Relaxed structures from a DFT study of these cases:
- an O vacancy with added 2 H near the interface of amorphous SiO2 on amorphous InGaZnO4 (model 2)
- an O vacancy near the interface of amorphous SiO2 on amorphous InGaZnO4 (model 2)

They can include metastable forms and reference structures, such as a clean host or a free molecule. Learned potentials proposed many of the starting structures, and made any amorphous part.

A periodic cell (Ga20H2In20O149Si35Zn20), relaxed in r2SCAN:
246
Lattice="11 0 0 0 11 0 0 0 26.7144" pbc="T T T"
In 10.885 9.043 0.061
O 3.412 9.075 0.116
Zn 8.989 1.204 0.243
O 6.932 1.543 0.194
In 8.633 5.934 0.325
O 7.255 4.069 0.543
Zn 10.827 3.409 0.714
O 6.756 6.938 0.754
Zn 5.822 0.251 0.954
O 9.636 10.556 0.997
O 6.513 9.461 1.05
Ga 2.47 10.524 1.087
Zn 2.591 7.565 1.221
O 9.651 7.849 1.374
O 3.918 6.276 1.678
O 4.152 0.096 1.775
O 9.514 2.406 1.834
Zn 2.415 2.503 1.8
O 1.371 9.185 1.817
O 1.076 4.025 2.111
O 1.562 0.852 2.153
O 9.128 5.338 2.256
In 8.344 9.284 2.285
Zn 10.508 0.713 2.479
Zn 10.648 6.703 2.546
In 7.88 3.47 2.609
In 5.698 6.663 2.574
O 3.631 3.367 2.924
O 1.471 6.856 2.977
In 2.813 5.239 3.172
O 6.601 2.024 3.381
Ga 4.546 10.292 3.427
O 7.424 7.651 3.486
Ga 1.632 8.622 3.644
O 8.912 10.829 3.567
O 6.727 5.077 3.663
O 3.526 8.783 3.703
In 0.024 3.615 3.845
O 6.342 10.221 3.779
Ga 8.438 6 3.951
Zn 4.821 2.41 4.056
Zn 1.889 0.832 4.287
O 0.138 1.638 4.281
O 4.415 6.265 4.405
O 3.838 0.643 4.481
Ga 7.344 0.697 4.461
O 9.122 4.082 4.48
O 10.005 6.795 4.532
O 0.904 10.024 4.634
O 1.522 4.652 5.102
Zn 6.853 8.702 5.13
Zn 10.061 0.094 5.179
Ga 5.693 5.155 5.349
Ga 3.704 7.716 5.451
O 4.537 3.653 5.618
O 1.786 7.789 5.563
O 8.62 1.354 5.683
O 5.008 9.011 5.978
O 6.65 6.734 6.123
O 8.285 9.579 6.114
O 6.157 0.977 6.23
Ga 2.737 3.623 6.153
In 0.238 6.337 6.168
O 2.345 1.801 6.289
O 7.011 4.232 6.424
In 4.284 0.079 6.5
In 9.023 3.251 6.467
Ga 1.077 9.477 6.475
O 3.981 6.645 7.016
O 10.966 10.962 6.951
O 9.537 5.31 7.172
Zn 7.841 0.389 7.306
Zn 6.13 2.692 7.273
Ga 7.717 5.793 7.339
O 2.675 9.9 7.266
Ga 0.877 1.474 7.427
O 10.884 3.016 7.455
Zn 5.556 7.742 7.49
O 10.855 8.314 7.455
Ga 9.034 8.836 7.582
O 2.78 4.107 7.918
O 8.02 2.27 8.154
O 1.068 6.094 8.199
Ga 2.973 5.95 8.362
O 8.182 7.409 8.374
O 4.423 0.622 8.575
Zn 0.044 4.484 8.725
O 8.362 10.126 8.791
Zn 3.332 2.489 8.865
O 5.388 3.064 9.009
O 1.664 1.41 9.095
O 7.186 5.237 9.082
O 5.408 8.73 9.051
Ga 0.659 7.814 9.232
In 3.541 9.719 9.163
O 2.575 7.75 9.538
Ga 8.598 2.697 9.825
O 4.165 5.751 9.807
Ga 8.718 6.162 9.814
Ga 5.647 4.641 9.925
O 0.494 9.568 10.036
Zn 9.828 10.569 10.018
O 9.956 1.501 10.178
O 9.486 4.376 10.171
O 10.333 7.053 10.24
In 7.037 8.93 10.285
In 5.272 1.338 10.422
Ga 0.69 1.985 10.518
O 3.673 2.623 10.848
O 1.038 3.814 10.805
O 3.494 10.595 11.048
O 7.347 2.15 11.101
Ga 3.698 7.085 11.115
O 7.886 7.111 11.179
O 6.097 10.614 11.29
O 8.732 9.724 11.518
Ga 2.737 3.916 11.644
In 1.572 10.117 11.729
O 5.892 4.732 11.759
O 5.307 7.858 11.847
Zn 10.58 4.673 11.914
O 0.915 1.101 12.099
O 2.977 5.689 12.22
In 9.665 7.939 12.243
O 2.712 8.267 12.267
In 7.636 0.386 12.422
Zn 6.926 3.384 12.669
In 4.406 9.638 12.733
In 6.691 6.409 12.762
O 10.787 6.296 12.858
Zn 1.469 7.055 13.169
O 0.318 9.058 13.292
O 2.589 3.428 13.418
O 6.195 1.819 13.464
O 8.086 4.73 13.524
O 10.348 3.455 13.594
O 8.992 0.695 13.838
O 8.172 7.569 13.825
O 2.46 10.488 13.784
In 0.963 2.1 13.888
In 3.471 5.094 14.239
O 5.62 10.454 14.165
O 5.284 6.239 14.394
Si 1.157 9.855 14.471
Si 9.183 4.087 14.563
Si 5.625 0.969 14.73
O 0.189 0.074 14.978
O 2.186 6.514 15.086
Si 9.548 10.961 15.128
O 4.171 1.523 15.196
O 9.018 9.463 15.334
O 8.309 3.007 15.405
Si 8.181 8.094 15.353
O 4.039 8.256 15.606
O 1.663 2.467 15.73
O 9.865 4.997 15.743
Si 5.311 7.255 15.692
O 6.614 8.167 15.789
O 1.447 8.925 15.751
O 6.612 1.117 16.02
Si 3.197 2.415 16.105
O 3.912 3.987 16.103
Si 2.538 7.783 16.055
O 9.208 0.765 16.477
Si 7.998 1.827 16.459
O 8.847 7.202 16.506
O 5.108 6.233 16.935
Si 9.416 5.813 17.074
Si 4.672 4.746 17.383
O 3.236 1.968 17.644
O 2.574 7.558 17.64
O 5.942 3.892 17.803
O 8.283 5.027 17.922
O 7.978 2.382 17.969
O 10.587 6.175 18.134
O 0.833 0.747 18.332
Si 7.413 3.791 18.481
O 3.633 4.824 18.591
Si 2.07 1.766 18.74
O 1.408 3.168 19.204
Si 2.605 7.922 19.217
O 9.928 9.76 19.166
Si 10.911 0.042 19.481
O 3.044 9.443 19.531
Si 10.872 6.544 19.696
O 1.156 7.516 19.785
O 2.937 1.09 19.935
O 3.676 7.016 19.997
O 7.351 3.757 20.085
Si 3.798 5.42 20.097
O 9.973 1.153 20.218
O 9.7 7.435 20.401
O 0.124 5.13 20.478
Si 9.298 9.005 20.51
Si 2.588 10.636 20.543
Si 1.26 3.966 20.608
O 0.989 10.53 20.594
O 5.259 5.17 20.654
O 7.697 9.082 20.839
O 2.654 4.716 20.98
Si 6.517 4.424 21.298
Si 9.386 0.625 21.644
O 7.761 0.602 21.654
O 1.001 2.832 21.728
O 9.813 10.016 21.722
O 7.439 5.517 22.013
O 3.182 10.597 22.023
Si 7.234 10.095 22.059
O 5.641 9.96 22.187
O 5.921 3.304 22.296
O 9.998 1.523 22.829
Si 4.444 10.664 23.012
Si 0.407 2.275 23.117
O 4.959 1.137 23.445
O 8.531 7.514 23.394
Si 8.027 5.981 23.451
O 7.857 9.919 23.55
Si 5.333 2.69 23.65
O 9.294 5.012 23.716
O 1.328 1.264 24.005
O 0.308 3.522 24.099
O 3.949 3.395 24.182
O 0.735 6.026 24.316
H 6.931 5.79 24.412
Si 8.717 8.811 24.377
O 3.99 9.909 24.357
Si 10.621 4.871 24.61
O 3.005 7.426 24.736
O 6.468 2.966 24.796
O 10.21 9.141 24.827
Si 1.899 6.408 25.372
Si 3.892 8.645 25.354
H 8.829 6.607 25.508
O 5.408 8.114 25.538
Si 1.171 1.291 25.633
Si 3.418 3.579 25.704
O 2.679 5.011 25.85
O 7.899 8.695 25.783
O 10.749 1.823 26.185
O 2.348 2.397 26.223
O 10.325 4.734 26.194
O 1.489 10.828 26.233
Si 6.347 3.023 26.421
O 1.196 7.168 26.616
Si 6.589 8.302 26.603
O 4.726 3.285 26.674

A periodic cell (Ga20H2In20O149Si35Zn20), relaxed in r2SCAN:
246
Lattice="11 0 0 0 11 0 0 0 26.7144" pbc="T T T"
In 10.886 9.043 0.061
O 3.413 9.075 0.117
Zn 8.989 1.205 0.243
O 6.933 1.545 0.193
In 8.633 5.936 0.325
O 7.255 4.07 0.541
Zn 10.827 3.411 0.713
O 6.756 6.94 0.753
Zn 5.823 0.254 0.955
O 9.637 10.557 0.997
O 6.513 9.463 1.051
Ga 2.471 10.524 1.087
Zn 2.592 7.566 1.221
O 9.652 7.849 1.374
O 3.919 6.276 1.678
O 4.153 0.096 1.775
O 9.515 2.407 1.835
Zn 2.415 2.504 1.798
O 1.372 9.185 1.818
O 1.077 4.026 2.111
O 1.563 0.853 2.153
O 9.128 5.339 2.255
In 8.345 9.284 2.284
Zn 10.508 0.714 2.479
Zn 10.649 6.703 2.545
In 7.88 3.471 2.607
In 5.698 6.663 2.573
O 3.63 3.366 2.925
O 1.472 6.856 2.978
In 2.813 5.239 3.171
O 6.601 2.024 3.38
Ga 4.547 10.293 3.427
O 7.425 7.652 3.485
Ga 1.633 8.623 3.644
O 8.912 10.829 3.567
O 6.728 5.078 3.662
O 3.526 8.784 3.703
In 0.024 3.615 3.843
O 6.342 10.221 3.779
Ga 8.439 6 3.95
Zn 4.821 2.41 4.055
Zn 1.889 0.832 4.286
O 0.138 1.638 4.281
O 4.416 6.265 4.406
O 3.838 0.643 4.48
Ga 7.344 0.697 4.46
O 9.122 4.083 4.48
O 10.006 6.795 4.532
O 0.905 10.025 4.634
O 1.522 4.651 5.102
Zn 6.854 8.703 5.13
Zn 10.061 0.094 5.179
Ga 5.693 5.155 5.348
Ga 3.705 7.716 5.45
O 4.539 3.653 5.618
O 1.787 7.79 5.563
O 8.62 1.353 5.683
O 5.008 9.011 5.978
O 6.651 6.734 6.123
O 8.286 9.579 6.114
O 6.157 0.977 6.23
Ga 2.738 3.624 6.153
In 0.24 6.337 6.167
O 2.345 1.801 6.289
O 7.012 4.233 6.424
In 4.284 0.079 6.499
In 9.022 3.251 6.465
Ga 1.077 9.478 6.475
O 3.982 6.647 7.017
O 10.967 10.963 6.951
O 9.538 5.31 7.173
Zn 7.841 0.389 7.306
Zn 6.13 2.692 7.272
Ga 7.718 5.794 7.339
O 2.676 9.9 7.266
Ga 0.878 1.474 7.426
O 10.884 3.016 7.453
Zn 5.557 7.742 7.489
O 10.856 8.315 7.455
Ga 9.035 8.837 7.583
O 2.781 4.107 7.917
O 8.021 2.27 8.153
O 1.068 6.094 8.198
Ga 2.973 5.95 8.361
O 8.182 7.409 8.374
O 4.423 0.622 8.575
Zn 0.037 4.487 8.72
O 8.363 10.127 8.792
Zn 3.332 2.49 8.865
O 5.388 3.064 9.008
O 1.664 1.411 9.095
O 7.186 5.238 9.082
O 5.409 8.729 9.052
Ga 0.659 7.814 9.232
In 3.541 9.719 9.163
O 2.575 7.75 9.538
Ga 8.598 2.697 9.825
O 4.165 5.751 9.807
Ga 8.718 6.162 9.815
Ga 5.647 4.641 9.925
O 0.493 9.567 10.037
Zn 9.828 10.569 10.019
O 9.956 1.501 10.178
O 9.486 4.376 10.171
O 10.333 7.053 10.24
In 7.037 8.931 10.285
In 5.274 1.338 10.421
Ga 0.691 1.985 10.519
O 3.675 2.623 10.848
O 1.039 3.814 10.809
O 3.494 10.595 11.048
O 7.348 2.15 11.102
Ga 3.699 7.084 11.116
O 7.887 7.112 11.18
O 6.097 10.615 11.29
O 8.732 9.725 11.519
Ga 2.738 3.916 11.645
In 1.572 10.116 11.729
O 5.893 4.732 11.758
O 5.308 7.858 11.847
Zn 10.581 4.674 11.914
O 0.916 1.1 12.099
O 2.977 5.689 12.221
In 9.665 7.939 12.244
O 2.712 8.266 12.267
In 7.635 0.386 12.423
Zn 6.927 3.385 12.668
In 4.406 9.638 12.733
In 6.692 6.41 12.762
O 10.787 6.296 12.858
Zn 1.47 7.054 13.169
O 0.319 9.057 13.293
O 2.592 3.427 13.419
O 6.194 1.821 13.465
O 8.087 4.731 13.524
O 10.349 3.456 13.595
O 8.994 0.695 13.837
O 8.174 7.569 13.826
O 2.462 10.487 13.784
In 0.964 2.1 13.888
In 3.474 5.093 14.24
O 5.624 10.454 14.163
O 5.286 6.239 14.394
Si 1.158 9.854 14.472
Si 9.183 4.088 14.563
Si 5.626 0.969 14.73
O 0.19 0.073 14.979
O 2.188 6.513 15.087
Si 9.55 10.961 15.128
O 4.171 1.52 15.197
O 9.019 9.464 15.335
O 8.309 3.007 15.405
Si 8.183 8.095 15.354
O 4.042 8.254 15.609
O 1.664 2.466 15.73
O 9.865 4.997 15.744
Si 5.314 7.253 15.694
O 6.616 8.166 15.79
O 1.449 8.924 15.752
O 6.613 1.117 16.02
Si 3.197 2.414 16.105
O 3.916 3.984 16.103
Si 2.54 7.782 16.056
O 9.21 0.767 16.477
Si 7.999 1.828 16.459
O 8.85 7.203 16.506
O 5.113 6.229 16.935
Si 9.414 5.813 17.075
Si 4.671 4.745 17.385
O 3.235 1.969 17.645
O 2.577 7.556 17.64
O 5.937 3.889 17.815
O 8.276 5.028 17.919
O 7.978 2.383 17.969
O 10.583 6.17 18.138
O 0.833 0.746 18.333
Si 7.412 3.79 18.483
O 3.626 4.828 18.586
Si 2.069 1.765 18.741
O 1.406 3.167 19.206
Si 2.605 7.922 19.218
O 9.928 9.758 19.167
Si 10.911 0.04 19.482
O 3.045 9.442 19.531
Si 10.872 6.543 19.698
O 1.154 7.518 19.783
O 2.936 1.089 19.935
O 3.673 7.014 20.001
O 7.359 3.757 20.088
Si 3.798 5.419 20.094
O 9.974 1.152 20.219
O 9.7 7.434 20.404
O 0.127 5.131 20.482
Si 9.298 9.004 20.512
Si 2.589 10.635 20.543
Si 1.261 3.965 20.61
O 5.263 5.166 20.639
O 0.989 10.527 20.594
O 7.697 9.081 20.841
O 2.658 4.71 20.98
Si 6.517 4.424 21.296
Si 9.387 0.624 21.645
O 7.761 0.602 21.654
O 1.002 2.831 21.729
O 9.814 10.015 21.723
O 7.433 5.52 22.015
O 3.184 10.596 22.022
Si 7.235 10.096 22.061
O 5.642 9.959 22.192
O 5.915 3.306 22.293
O 9.998 1.522 22.83
Si 4.443 10.664 23.013
Si 0.407 2.275 23.118
O 4.958 1.137 23.445
O 8.528 7.515 23.394
Si 8.025 5.982 23.452
Si 5.331 2.691 23.649
O 7.86 9.922 23.552
O 9.294 5.015 23.714
O 1.329 1.265 24.006
O 0.306 3.522 24.099
O 3.947 3.395 24.182
O 0.735 6.026 24.316
H 6.93 5.791 24.414
Si 8.717 8.812 24.378
O 3.986 9.91 24.358
Si 10.62 4.872 24.61
O 3.006 7.425 24.738
O 6.467 2.968 24.793
O 10.212 9.14 24.827
Si 1.899 6.408 25.372
Si 3.892 8.646 25.354
H 8.827 6.606 25.506
O 5.41 8.118 25.536
Si 1.172 1.291 25.633
Si 3.418 3.579 25.704
O 7.901 8.697 25.785
O 2.678 5.01 25.851
O 10.75 1.824 26.185
O 2.349 2.397 26.224
O 10.323 4.735 26.193
O 1.489 10.828 26.233
Si 6.348 3.025 26.419
O 1.196 7.168 26.617
Si 6.59 8.305 26.603
O 4.727 3.286 26.673

A periodic cell (Ga20H2In20O149Si35Zn20), relaxed in r2SCAN:
246
Lattice="11 0 0 0 11 0 0 0 26.7144" pbc="T T T"
O 3.386 9.006 0.017
O 6.921 1.52 0.118
In 10.927 9.035 0.061
Zn 8.982 1.209 0.29
In 8.581 5.898 0.445
O 7.362 4.043 0.456
O 6.706 6.827 0.64
O 6.795 9.456 0.585
Zn 5.859 0.143 0.853
Zn 10.793 3.435 0.909
O 9.66 10.515 0.922
Ga 2.488 10.511 1.036
Zn 2.571 7.531 1.214
O 9.598 7.737 1.202
O 3.899 6.245 1.654
O 4.204 10.978 1.688
O 1.377 9.17 1.752
O 9.461 2.346 1.856
Zn 2.419 2.481 1.937
O 1.582 0.814 2.113
O 1.083 3.999 2.227
In 8.342 9.263 2.244
O 9.132 5.298 2.339
Zn 10.532 0.701 2.509
In 5.659 6.637 2.594
Zn 10.598 6.702 2.588
In 7.9 3.437 2.719
O 3.712 3.394 2.896
O 1.447 6.862 2.929
In 2.805 5.235 3.207
O 6.602 1.973 3.369
O 7.423 7.624 3.403
Ga 4.561 10.253 3.398
O 8.954 10.798 3.527
Ga 1.639 8.605 3.639
O 6.388 10.174 3.619
O 6.713 5.054 3.677
O 3.53 8.748 3.653
In 0.072 3.628 4.027
Ga 8.417 5.982 4.033
Zn 4.84 2.396 4.06
Zn 1.906 0.798 4.332
O 0.165 1.612 4.268
O 3.861 0.615 4.436
Ga 7.36 0.65 4.441
O 4.407 6.238 4.422
O 9.11 4.072 4.543
O 9.989 6.82 4.551
O 0.911 10.01 4.619
O 1.6 4.671 5.148
Zn 6.88 8.67 5.086
Zn 10.068 0.061 5.187
Ga 5.694 5.134 5.377
Ga 3.715 7.702 5.46
O 1.805 7.783 5.545
O 4.574 3.604 5.647
O 8.633 1.327 5.666
O 5.037 9.005 5.918
O 6.696 6.725 6.097
O 8.302 9.555 6.081
O 6.173 0.938 6.199
Ga 2.781 3.599 6.19
In 0.244 6.345 6.197
O 2.369 1.769 6.291
In 4.288 0.074 6.489
In 9.011 3.221 6.513
O 7.006 4.224 6.468
Ga 1.095 9.458 6.475
O 4.019 6.647 7.036
O 10.993 10.946 6.953
O 9.544 5.296 7.228
Zn 7.836 0.368 7.295
Zn 6.11 2.666 7.283
O 2.705 9.866 7.254
Ga 0.899 1.457 7.443
O 10.908 3.002 7.444
Ga 7.72 5.783 7.369
Zn 5.595 7.765 7.47
O 10.872 8.299 7.461
Ga 9.045 8.818 7.564
O 2.816 4.091 7.947
O 8.018 2.239 8.171
O 1.1 6.093 8.233
Ga 3.005 5.937 8.379
O 8.179 7.413 8.394
O 4.434 0.624 8.572
Zn 0.029 4.493 8.703
O 8.389 10.12 8.771
Zn 3.35 2.478 8.902
O 5.415 3.046 9.046
O 5.436 8.746 9.041
O 1.673 1.406 9.118
O 7.199 5.233 9.121
In 3.557 9.716 9.164
Ga 0.686 7.805 9.25
O 2.609 7.75 9.566
Ga 8.609 2.699 9.834
O 4.178 5.734 9.84
Ga 8.737 6.159 9.835
Ga 5.662 4.628 9.96
O 0.537 9.567 10.036
Zn 9.872 10.56 9.975
O 9.961 1.494 10.194
O 9.507 4.371 10.193
O 10.349 7.06 10.264
In 7.075 8.93 10.266
In 5.278 1.312 10.441
Ga 0.693 1.993 10.535
O 3.689 2.614 10.887
O 1.057 3.807 10.862
O 7.374 2.162 11.13
Ga 3.707 7.093 11.124
O 3.523 10.613 11.053
O 7.906 7.111 11.208
O 6.133 10.597 11.326
O 8.781 9.733 11.505
Ga 2.76 3.92 11.671
In 1.597 10.13 11.739
O 5.896 4.73 11.807
Zn 10.601 4.681 11.929
O 5.315 7.844 11.868
O 0.906 1.099 12.118
O 2.969 5.707 12.237
In 9.68 7.944 12.252
O 2.731 8.29 12.295
In 7.715 0.408 12.379
Zn 6.928 3.378 12.703
In 4.449 9.651 12.717
In 6.7 6.415 12.782
O 10.784 6.296 12.897
Zn 1.465 7.079 13.158
O 0.333 9.062 13.324
O 6.235 1.79 13.49
O 2.636 3.443 13.463
O 10.37 3.435 13.627
O 8.081 4.704 13.617
O 2.453 10.539 13.81
In 1.015 2.098 13.899
O 8.176 7.571 13.862
O 8.911 0.6 13.951
In 3.487 5.146 14.239
O 5.528 10.451 14.247
O 5.303 6.274 14.457
Si 1.166 9.877 14.489
Si 9.214 4.056 14.603
Si 5.632 0.971 14.755
O 0.186 0.08 15.016
O 2.186 6.544 15.105
Si 9.561 10.89 15.2
O 4.224 1.63 15.256
Si 8.18 8.066 15.393
O 8.399 2.962 15.491
O 9.124 9.364 15.454
Si 5.316 7.313 15.73
O 4.035 8.297 15.659
O 1.671 2.481 15.766
O 9.912 4.976 15.788
O 6.615 8.233 15.821
O 1.455 8.963 15.792
O 6.629 1.082 16.048
Si 3.207 2.492 16.131
Si 2.534 7.807 16.064
O 3.854 4.092 16.179
Si 8.022 1.758 16.487
O 9.212 0.675 16.566
O 8.72 7.099 16.566
O 5.101 6.324 17.011
Si 9.443 5.781 17.104
Si 4.747 4.8 17.387
O 6.085 3.951 17.544
O 3.243 2.071 17.69
O 2.554 7.547 17.66
O 7.97 2.301 18.013
O 8.453 4.934 18.073
O 10.612 6.278 18.138
O 0.805 0.884 18.32
Si 7.428 3.744 18.418
Si 2.064 1.869 18.757
O 3.938 4.763 18.772
O 9.91 9.81 19.072
Si 2.622 7.965 19.212
O 1.42 3.261 19.289
Si 10.887 0.112 19.41
O 3.052 9.493 19.518
Si 10.91 6.62 19.685
O 1.163 7.617 19.821
O 2.89 1.147 19.955
O 7.112 3.71 19.997
O 3.694 7.066 20.006
O 9.907 1.151 20.202
Si 3.905 5.492 20.217
O 9.698 7.49 20.446
Si 9.263 9.072 20.382
O 0.151 5.247 20.522
O 0.943 10.552 20.518
Si 2.547 10.678 20.513
Si 1.286 4.079 20.679
O 7.657 9.101 20.726
O 2.699 4.798 21.038
O 5.317 5.38 20.986
Si 6.471 4.312 21.324
Si 9.374 0.585 21.627
O 7.747 0.564 21.714
O 9.771 9.968 21.67
O 0.917 3.034 21.849
Si 7.162 10.062 21.982
O 3.107 10.637 22.008
O 7.694 5.076 22.103
O 5.573 9.976 22.088
O 5.804 3.178 22.238
H 9.214 7.365 22.151
O 10.032 1.393 22.822
O 8.744 7.366 23.025
Si 4.385 10.644 22.977
Si 0.24 2.409 23.168
Si 7.837 5.953 23.431
O 4.937 1.072 23.498
O 7.743 9.666 23.467
Si 5.288 2.637 23.662
O 10.54 3.594 23.982
H 6.531 6.319 23.954
O 1.298 1.624 24.095
O 3.928 3.362 24.197
Si 8.766 8.697 24.241
O 0.617 5.918 24.334
O 3.944 9.815 24.263
O 8.847 5.395 24.538
O 2.947 7.359 24.62
O 6.473 2.989 24.731
Si 10.41 4.935 24.815
O 10.185 9.097 24.753
Si 1.855 6.372 25.326
Si 3.853 8.562 25.27
O 7.943 7.919 25.405
O 5.388 8.033 25.381
Si 1.193 1.41 25.719
Si 3.451 3.593 25.74
O 2.648 5 25.798
O 1.513 10.892 26.16
O 10.779 1.951 26.262
O 2.411 2.431 26.307
Si 6.396 3.022 26.382
O 10.326 4.877 26.417
Si 6.627 8.125 26.391
O 1.182 7.183 26.54
O 4.796 3.365 26.649

A periodic cell (Ga20H2In20O149Si35Zn20), relaxed in r2SCAN:
246
Lattice="11 0 0 0 11 0 0 0 26.7144" pbc="T T T"
O 3.479 9.037 0.132
In 0.031 9.074 0.113
Zn 9.023 1.165 0.246
O 7.013 1.576 0.175
O 7.337 4.143 0.412
In 8.536 6.057 0.387
Zn 10.672 3.547 0.641
O 6.648 6.979 0.73
O 6.894 9.622 0.794
O 9.76 10.549 0.989
Ga 2.587 10.537 1.124
Zn 2.628 7.549 1.261
O 9.691 7.767 1.255
Zn 6.098 0.417 1.419
O 3.926 6.225 1.671
O 4.278 0.005 1.794
O 9.486 2.418 1.753
Zn 2.313 2.566 1.786
O 1.445 9.186 1.804
O 0.985 4.071 1.983
O 1.63 0.846 2.143
O 9.139 5.308 2.223
In 8.452 9.253 2.303
Zn 10.56 0.753 2.466
In 7.869 3.442 2.602
Zn 10.653 6.642 2.556
In 5.662 6.677 2.627
O 3.596 3.354 2.887
O 1.48 6.857 2.941
O 6.559 1.864 3.173
In 2.828 5.239 3.21
O 7.461 7.621 3.439
Ga 4.548 10.217 3.473
O 8.936 10.85 3.533
O 6.707 5.037 3.629
Ga 1.631 8.602 3.665
O 3.532 8.711 3.685
O 6.379 10.176 3.671
In 0.04 3.662 3.834
Zn 4.795 2.365 3.988
Ga 8.437 5.956 3.969
O 0.151 1.662 4.216
Zn 1.904 0.839 4.297
Ga 7.34 0.659 4.45
O 9.087 4.063 4.446
O 4.412 6.236 4.436
O 3.854 0.606 4.474
O 10.012 6.777 4.506
O 0.911 10.031 4.622
O 1.566 4.649 5.074
Zn 6.886 8.659 5.112
Zn 10.085 0.121 5.155
Ga 5.702 5.113 5.345
Ga 3.706 7.702 5.476
O 8.622 1.364 5.638
O 4.564 3.589 5.571
O 1.788 7.787 5.551
O 5.03 9.011 5.93
Ga 2.764 3.594 6.127
O 6.668 6.721 6.097
O 8.293 9.575 6.09
O 6.175 0.955 6.173
In 0.246 6.327 6.169
O 2.341 1.775 6.264
O 7.008 4.219 6.434
In 4.288 0.077 6.502
In 9.03 3.248 6.457
Ga 1.074 9.477 6.475
O 10.966 10.968 6.937
O 3.996 6.665 7.046
O 9.53 5.302 7.182
Zn 7.859 0.384 7.282
Zn 6.132 2.666 7.274
Ga 7.709 5.786 7.348
O 2.686 9.875 7.254
Ga 0.884 1.474 7.425
O 10.89 3.014 7.447
Zn 5.586 7.756 7.479
O 10.861 8.308 7.456
Ga 9.04 8.829 7.566
O 2.822 4.092 7.885
O 8.025 2.254 8.14
O 1.079 6.085 8.219
Ga 2.98 5.925 8.365
O 8.172 7.414 8.376
O 4.429 0.617 8.567
Zn 0.001 4.499 8.702
O 8.376 10.126 8.774
Zn 3.344 2.489 8.866
O 5.406 3.042 9.022
O 5.42 8.74 9.046
O 1.669 1.412 9.093
O 7.171 5.245 9.097
Ga 0.667 7.804 9.239
In 3.54 9.707 9.159
O 2.586 7.748 9.563
Ga 8.587 2.697 9.817
O 4.143 5.717 9.83
Ga 8.71 6.166 9.822
Ga 5.639 4.624 9.939
O 0.517 9.566 10.029
Zn 9.854 10.563 9.987
O 9.944 1.498 10.176
O 9.476 4.377 10.175
O 10.33 7.055 10.252
In 7.061 8.939 10.264
In 5.254 1.309 10.436
Ga 0.68 1.99 10.505
O 1.031 3.807 10.837
O 3.671 2.624 10.852
O 3.512 10.608 11.046
O 7.348 2.156 11.115
Ga 3.686 7.084 11.116
O 7.886 7.118 11.196
O 6.115 10.597 11.327
O 8.761 9.735 11.511
Ga 2.736 3.917 11.646
In 1.585 10.119 11.728
O 5.87 4.727 11.784
Zn 10.573 4.686 11.906
O 5.295 7.834 11.862
O 0.892 1.091 12.085
O 2.946 5.697 12.228
In 9.663 7.941 12.247
O 2.715 8.281 12.289
In 7.691 0.408 12.386
Zn 6.886 3.368 12.687
In 4.436 9.641 12.713
In 6.684 6.408 12.768
O 10.77 6.292 12.885
Zn 1.454 7.066 13.153
O 0.313 9.055 13.314
O 2.61 3.42 13.432
O 6.18 1.784 13.487
O 10.332 3.451 13.605
O 8.055 4.72 13.556
O 2.438 10.526 13.789
O 8.966 0.708 13.882
In 0.959 2.101 13.855
O 8.167 7.562 13.859
In 3.472 5.111 14.221
O 5.553 10.42 14.239
O 5.287 6.236 14.437
Si 1.151 9.869 14.475
Si 9.165 4.071 14.567
Si 5.601 0.945 14.753
O 0.172 0.068 15.009
O 2.188 6.523 15.093
Si 9.539 10.962 15.155
O 4.161 1.528 15.255
O 8.29 3.001 15.428
Si 8.194 8.085 15.381
O 8.995 9.472 15.372
O 1.612 2.455 15.721
Si 5.318 7.234 15.742
O 4.054 8.245 15.697
O 9.85 4.966 15.774
O 1.466 8.95 15.765
O 6.642 8.11 15.878
O 6.593 1.102 16.049
Si 3.143 2.42 16.102
O 3.849 3.993 16.125
Si 2.531 7.786 16.057
O 9.196 0.76 16.515
Si 7.98 1.813 16.464
O 8.934 7.227 16.533
O 5.097 6.206 16.988
Si 9.378 5.792 17.078
Si 4.61 4.731 17.398
O 3.123 2.005 17.663
O 2.491 7.53 17.651
O 5.847 3.84 17.861
O 8.161 5.06 17.865
O 7.952 2.393 17.977
O 10.504 6.049 18.241
O 0.695 0.796 18.402
Si 7.353 3.795 18.445
O 3.57 4.829 18.616
Si 1.961 1.802 18.748
O 1.299 3.21 19.248
Si 2.536 7.923 19.207
O 9.852 9.757 19.281
O 2.927 9.46 19.507
Si 10.819 0.062 19.561
Si 10.809 6.525 19.75
O 1.104 7.469 19.818
O 2.83 1.124 19.943
O 3.624 7.048 20.01
O 7.341 3.814 20.065
Si 3.74 5.453 20.099
O 9.868 1.129 20.355
O 9.655 7.413 20.488
Si 2.521 10.656 20.535
Si 9.261 8.992 20.624
Si 1.218 3.97 20.665
O 0.024 5.14 20.68
O 5.196 5.198 20.683
O 0.921 10.553 20.652
O 2.589 4.76 20.999
O 7.67 9.043 20.995
Si 6.456 4.42 21.258
Si 9.364 0.58 21.803
O 0.963 2.845 21.789
O 7.744 0.538 21.92
O 9.794 9.971 21.86
O 7.384 5.538 21.996
O 3.186 10.601 21.978
H 10.175 5.15 22.224
Si 7.198 10.019 22.241
O 5.931 3.293 22.263
O 5.61 9.885 22.321
O 10.018 1.505 22.949
Si 4.389 10.67 23.033
O 9.72 5.112 23.122
Si 0.444 2.239 23.191
Si 8.236 5.98 23.252
O 8.821 7.455 23.298
O 4.952 1.141 23.395
Si 5.358 2.676 23.633
O 7.792 9.721 23.734
O 1.397 1.264 24.046
O 3.996 3.406 24.169
O 0.356 3.524 24.157
O 0.947 6.049 24.227
Si 8.834 8.68 24.408
O 3.848 9.977 24.37
Si 10.803 4.961 24.487
H 7.639 5.523 24.503
O 6.53 2.949 24.732
O 3.217 7.403 24.741
O 10.255 9.155 24.887
Si 2.08 6.43 25.364
O 5.564 8.383 25.418
Si 3.977 8.715 25.366
Si 1.247 1.313 25.692
Si 3.506 3.572 25.714
O 8.067 7.985 25.692
O 2.752 4.999 25.835
O 9.999 5.002 25.868
O 10.821 1.906 26.181
O 2.437 2.404 26.218
O 1.558 10.844 26.265
Si 6.441 3.028 26.373
O 1.286 7.17 26.546
O 4.827 3.304 26.639
Si 6.694 8.338 26.551
